Relaxed crystal structures

Y2AgSe (Cmcm), relaxed in r2SCAN+rVV10:
{"group": "Cmcm", "cell": {"a": 4.039, "b": 23.157, "c": 4.142}, "sites": [["Y", "4c", 0, 0.07, 0.25], ["Y", "4c", 0, 0.3174, 0.25], ["Ag", "4c", 0, 0.4576, 0.25], ["Se", "4c", 0, 0.1937, 0.25]]}

AgScSeS (R3m), relaxed in r2SCAN+rVV10:
{"group": "R3m", "cell": {"a": 3.832, "c": 20.8}, "sites": [["Ag", "3a", 0, 0, 0], ["Sc", "3a", 0, 0, 0.1557], ["Se", "3a", 0, 0, 0.4109], ["S", "3a", 0, 0, 0.8838]]}

AgAlSe2 (I-42d), relaxed in r2SCANh:
{"group": "I-42d", "cell": {"a": 6.005, "c": 10.896}, "sites": [["Ag", "4a", 0, 0, 0], ["Al", "4b", 0, 0, 0.5], ["Se", "8d", 0.2887, 0.25, 0.125]]}
